Relaxed structures: Pm-3m HfRu(110) on I4/mmm TiAl3(101)

6 cells of HfRu(110) on 5 of TiAl3(101), with [1-10] along [10-1]; the film is strained by +2.8% and −1.2% in the plane and −0.9% along its normal. The learned potential PET-MAD placed the film on the substrate, for up to three pairs of terminations. DFT then relaxed up to 6 Å on each side of the interface, with the rest of the substrate held and the rest of the film rigid, and the same atoms of each slab alone.

The interface (60 Al, 36 Hf, 36 Ru and 20 Ti atoms), relaxed in r2SCAN+rVV10:
152
Lattice="0 9.3611 0 -9.5391 4.6806 0 0 0 40.32" pbc="T T F"
Al -0.001 0.334 7.165
Al -5.724 5.015 7.165
Al -1.909 5.015 7.165
Al -7.632 9.695 7.165
Al -3.817 9.695 7.165
Ti -3.817 3.157 7.954
Ti -0.002 3.157 7.954
Ti -5.725 7.838 7.954
Ti -1.91 7.838 7.954
Ti -7.633 12.518 7.954
Al -1.907 1.221 8.776
Al -7.631 5.902 8.776
Al -3.815 5.902 8.776
Al 0 5.902 8.776
Al -5.723 10.582 8.776
Al -5.724 3.915 9.71
Al -1.908 3.916 9.71
Al -7.631 8.596 9.71
Al -3.816 8.596 9.71
Al 0 8.596 9.71
Al -3.818 1.968 10.549
Al -0.003 1.968 10.549
Al -5.726 6.649 10.549
Al -1.91 6.649 10.549
Al -7.634 11.329 10.549
Ti -7.631 4.698 11.429
Ti -3.816 4.698 11.429
Ti 0 4.698 11.429
Ti -5.724 9.378 11.429
Ti -1.908 9.378 11.429
Al -1.908 2.744 12.286
Al -7.631 7.424 12.286
Al -3.816 7.424 12.286
Al 0 7.424 12.286
Al -5.724 12.105 12.286
Al 0 0.792 13.157
Al -5.724 5.473 13.157
Al -1.908 5.473 13.157
Al -7.631 10.153 13.157
Al -3.816 10.153 13.157
Al -3.816 3.521 14.028
Al 0 3.522 14.028
Al -5.724 8.202 14.028
Al -1.908 8.202 14.028
Al -7.631 12.883 14.028
Ti -1.906 1.57 14.9
Ti -7.637 6.249 14.908
Ti -3.814 6.251 14.913
Ti -9.533 10.929 14.906
Ti -5.725 10.93 14.902
Al -3.814 8.989 15.75
Al -5.714 4.29 15.767
Al -1.913 4.29 15.768
Al -7.653 8.979 15.77
Al -9.515 13.66 15.767
Al -5.752 7.064 16.622
Al -1.876 7.064 16.622
Al -3.813 2.363 16.665
Al -0.024 2.371 16.66
Al -7.603 11.734 16.659
Al -7.585 5.124 17.491
Al -3.813 5.115 17.474
Al -0.04 5.125 17.491
Al -5.756 9.772 17.477
Al -1.875 9.771 17.476
Ti -3.816 7.843 18.249
Ti -7.714 7.83 18.41
Ti -9.45 12.516 18.406
Ti -5.659 3.077 18.502
Ti -1.957 3.074 18.505
Al -9.447 5.897 19.281
Al -5.651 6.139 19.297
Al -1.97 6.146 19.298
Al -3.818 10.454 19.275
Al -7.718 10.592 19.286
Al -5.805 8.84 19.889
Al -1.839 8.831 19.885
Al -7.407 4.353 19.967
Al -3.806 4.396 19.973
Al -0.216 4.361 19.967
Hf -3.797 7.193 21.626
Hf -7.061 7.033 21.746
Hf -0.528 7.042 21.741
Hf -0.689 2.295 21.839
Ru -5.471 4.747 21.768
Ru -2.125 4.749 21.766
Hf -6.89 11.654 21.838
Hf -3.786 2.318 21.915
Ru -8.704 4.728 21.933
Ru -8.415 9.404 21.914
Ru -5.322 9.436 22.131
Ru -2.252 9.44 22.141
Hf -3.792 4.768 24.047
Ru -2.206 2.423 24.143
Hf -6.984 4.712 24.085
Hf -0.599 4.716 24.082
Ru -8.574 7.043 24.108
Ru -5.388 7.014 24.084
Ru -2.194 7.013 24.083
Ru -8.547 11.719 24.103
Ru -5.374 11.781 24.14
Hf -6.965 9.361 24.166
Hf -3.79 9.362 24.22
Hf -0.616 9.363 24.172
Hf -3.792 2.403 26.385
Hf -0.609 2.38 26.385
Ru -8.554 4.704 26.391
Ru -5.379 4.715 26.371
Ru -2.202 4.714 26.371
Hf -6.967 7.028 26.382
Hf -3.79 7.021 26.385
Hf -0.614 7.027 26.382
Ru -8.566 9.383 26.389
Ru -5.385 9.384 26.414
Ru -2.196 9.386 26.416
Hf -6.973 11.739 26.384
Ru -2.2 2.366 28.635
Hf -6.97 4.707 28.635
Hf -3.79 4.707 28.635
Hf -0.61 4.707 28.635
Ru -8.559 7.047 28.635
Ru -5.38 7.047 28.635
Ru -2.2 7.047 28.635
Hf -6.97 9.387 28.635
Hf -3.79 9.387 28.635
Hf -0.61 9.387 28.635
Ru -8.559 11.727 28.635
Ru -5.38 11.727 28.635
Hf -3.786 2.364 30.947
Hf -0.606 2.364 30.947
Ru -8.559 4.704 30.91
Ru -5.38 4.704 30.91
Ru -2.2 4.704 30.91
Hf -6.965 7.045 30.947
Hf -3.786 7.045 30.947
Hf -0.606 7.045 30.947
Ru -8.559 9.384 30.91
Ru -5.38 9.384 30.91
Ru -2.2 9.384 30.91
Hf -6.965 11.725 30.947
Ru -2.195 2.357 32.998
Ru -8.554 7.037 32.998
Ru -5.375 7.037 32.998
Ru -2.195 7.037 32.998
Ru -8.554 11.718 32.998
Ru -5.375 11.718 32.998
Hf -6.964 4.704 33.196
Hf -3.785 4.704 33.196
Hf -0.605 4.704 33.196
Hf -6.964 9.385 33.196
Hf -3.785 9.385 33.196
Hf -0.605 9.385 33.196

The strained slab of Pm-3m HfRu(110) alone (36 Hf and 36 Ru atoms), relaxed in r2SCAN+rVV10:
72
Lattice="0 9.3611 0 -9.5391 4.6806 0 0 0 25.6" pbc="T T F"
Hf -3.792 2.376 7.169
Hf -0.61 2.376 7.169
Hf -6.97 7.056 7.169
Hf -3.791 7.054 7.169
Hf -0.611 7.056 7.169
Hf -6.97 11.735 7.169
Ru -8.56 4.716 7.323
Ru -5.38 4.716 7.323
Ru -2.2 4.715 7.323
Ru -8.56 9.396 7.323
Ru -5.38 9.397 7.323
Ru -2.2 9.395 7.322
Ru -2.201 2.375 9.428
Hf -6.971 4.715 9.4
Hf -3.791 4.715 9.4
Hf -0.611 4.716 9.4
Ru -8.56 7.056 9.428
Ru -5.38 7.055 9.428
Ru -2.201 7.055 9.429
Hf -6.971 9.396 9.4
Hf -3.791 9.396 9.4
Hf -0.611 9.396 9.4
Ru -8.56 11.736 9.428
Ru -5.38 11.736 9.428
Hf -3.791 2.375 11.679
Hf -0.611 2.375 11.679
Ru -8.561 4.715 11.697
Ru -5.381 4.715 11.697
Ru -2.201 4.715 11.697
Hf -6.971 7.056 11.679
Hf -3.791 7.056 11.679
Hf -0.611 7.056 11.679
Ru -8.561 9.396 11.697
Ru -5.381 9.396 11.697
Ru -2.201 9.396 11.697
Hf -6.971 11.736 11.679
Ru -2.201 2.376 13.926
Hf -6.971 4.716 13.926
Hf -3.791 4.716 13.926
Hf -0.612 4.716 13.926
Ru -8.561 7.056 13.926
Ru -5.381 7.056 13.926
Ru -2.201 7.056 13.926
Hf -6.971 9.396 13.926
Hf -3.791 9.396 13.926
Hf -0.612 9.396 13.926
Ru -8.561 11.737 13.926
Ru -5.381 11.737 13.926
Hf -3.787 2.373 16.238
Hf -0.607 2.373 16.238
Ru -8.561 4.713 16.2
Ru -5.381 4.713 16.2
Ru -2.201 4.713 16.2
Hf -6.967 7.054 16.238
Hf -3.787 7.054 16.238
Hf -0.607 7.054 16.238
Ru -8.561 9.394 16.2
Ru -5.381 9.394 16.2
Ru -2.201 9.394 16.2
Hf -6.967 11.735 16.238
Ru -2.196 2.366 18.289
Ru -8.556 7.047 18.289
Ru -5.376 7.047 18.289
Ru -2.196 7.047 18.289
Ru -8.556 11.727 18.289
Ru -5.376 11.727 18.289
Hf -6.966 4.714 18.487
Hf -3.786 4.714 18.487
Hf -0.606 4.714 18.487
Hf -6.966 9.394 18.487
Hf -3.786 9.394 18.487
Hf -0.606 9.394 18.487

The interface (60 Al, 36 Hf, 36 Ru and 20 Ti atoms), relaxed in r2SCAN+rVV10:
152
Lattice="0 9.3611 0 -9.5391 4.6806 0 0 0 40.32" pbc="T T F"
Al -5.727 3.541 7.151
Al -1.911 3.541 7.151
Al -7.635 8.221 7.151
Al -3.819 8.221 7.151
Al -0.004 8.221 7.151
Al -0.003 1.861 7.894
Al -5.726 6.541 7.894
Al -1.911 6.541 7.894
Al -7.634 11.222 7.894
Al -3.818 11.222 7.894
Ti -7.633 4.689 8.731
Ti -3.818 4.689 8.731
Ti -0.002 4.689 8.731
Ti -5.726 9.369 8.731
Ti -1.91 9.369 8.731
Al -1.91 2.728 9.66
Al -7.634 7.408 9.66
Al -3.818 7.408 9.66
Al -0.003 7.408 9.66
Al -5.726 12.089 9.66
Al -0.002 0.776 10.501
Al -5.725 5.457 10.501
Al -1.909 5.456 10.501
Al -7.633 10.137 10.501
Al -3.817 10.137 10.501
Al -3.818 3.524 11.362
Al -0.003 3.524 11.362
Al -5.726 8.204 11.362
Al -1.91 8.204 11.362
Al -7.634 12.885 11.362
Ti -1.908 1.57 12.226
Ti -7.631 6.251 12.226
Ti -3.816 6.251 12.226
Ti 0 6.251 12.226
Ti -5.724 10.931 12.226
Al -5.724 4.299 13.097
Al -1.908 4.299 13.097
Al -7.631 8.98 13.097
Al -3.816 8.98 13.097
Al 0 8.98 13.097
Al -3.816 2.348 13.968
Al 0 2.348 13.968
Al -5.724 7.028 13.968
Al -1.908 7.028 13.968
Al -7.631 11.709 13.968
Al -7.635 5.076 14.829
Al -3.824 5.073 14.83
Al -9.532 9.753 14.831
Al -5.717 9.755 14.832
Al -1.907 9.759 14.828
Ti -5.725 3.119 15.713
Ti -1.906 3.123 15.727
Ti -7.623 7.799 15.716
Ti -3.808 7.803 15.698
Ti 0 7.805 15.697
Al -1.909 5.845 16.557
Al -9.536 5.861 16.578
Al -5.737 5.857 16.581
Al -7.607 10.536 16.577
Al -3.805 10.542 16.578
Al -7.639 3.957 17.433
Al -5.702 8.616 17.441
Al -1.903 8.656 17.425
Al -3.833 3.914 17.452
Al -9.519 8.589 17.451
Al -3.797 6.584 18.276
Al -0.004 6.577 18.258
Al -5.708 11.276 18.347
Al -1.903 1.921 18.39
Al -7.632 6.597 18.375
Ti -1.906 4.704 19.227
Ti -5.743 4.669 19.322
Ti -3.807 9.346 19.326
Ti -7.6 9.357 19.293
Ti -9.531 14.021 19.326
Al -1.882 7.434 19.766
Al -5.643 7.461 19.828
Al -7.7 12.115 19.786
Al -3.803 2.894 19.915
Al -0.006 2.924 19.93
Hf -0.125 6.072 21.619
Ru -1.787 3.788 21.725
Hf -3.498 6.07 21.652
Ru -8.125 8.482 21.836
Hf -6.37 10.753 21.777
Ru -4.972 3.798 21.918
Hf -6.702 6.037 21.877
Hf -0.23 1.263 22.01
Ru -1.773 8.447 21.972
Ru -4.942 8.475 21.96
Hf -3.271 10.649 21.987
Ru -8.139 13.14 21.966
Hf -6.542 3.7 24.13
Hf -3.361 3.752 24.081
Hf -0.184 3.757 24.059
Ru -1.778 6.029 24.061
Ru -4.969 6.055 24.112
Hf -3.364 8.329 24.148
Hf -6.544 8.41 24.108
Ru -8.119 10.726 24.084
Ru -1.77 1.381 24.2
Ru -8.139 6.063 24.176
Hf -0.182 8.315 24.155
Ru -4.942 10.742 24.157
Hf -0.181 1.371 26.402
Ru -4.946 3.707 26.39
Ru -1.77 3.71 26.378
Hf -6.538 6.049 26.396
Hf -3.358 6.029 26.389
Hf -0.183 6.023 26.386
Ru -8.138 8.39 26.382
Ru -4.957 8.381 26.397
Ru -1.773 8.37 26.403
Hf -6.547 10.723 26.393
Hf -3.367 10.73 26.4
Ru -8.13 13.056 26.401
Ru -1.772 1.36 28.64
Hf -6.542 3.7 28.64
Hf -3.362 3.7 28.64
Hf -0.182 3.7 28.64
Ru -8.132 6.04 28.64
Ru -4.952 6.04 28.64
Ru -1.772 6.04 28.64
Hf -6.542 8.381 28.64
Hf -3.362 8.381 28.64
Hf -0.182 8.381 28.64
Ru -8.132 10.721 28.64
Ru -4.952 10.721 28.64
Ru -4.952 3.697 30.915
Ru -1.772 3.697 30.915
Ru -8.131 8.378 30.915
Ru -4.952 8.378 30.915
Ru -1.772 8.378 30.915
Ru -8.131 13.059 30.915
Hf -0.178 1.358 30.952
Hf -6.537 6.038 30.952
Hf -3.358 6.038 30.952
Hf -0.178 6.038 30.952
Hf -6.537 10.719 30.952
Hf -3.358 10.719 30.952
Ru -1.767 1.35 33.003
Ru -8.126 6.031 33.003
Ru -4.947 6.031 33.003
Ru -1.767 6.031 33.003
Ru -8.126 10.711 33.003
Ru -4.947 10.711 33.003
Hf -6.537 3.698 33.201
Hf -3.357 3.698 33.201
Hf -0.177 3.698 33.201
Hf -6.537 8.379 33.201
Hf -3.357 8.379 33.201
Hf -0.177 8.379 33.201
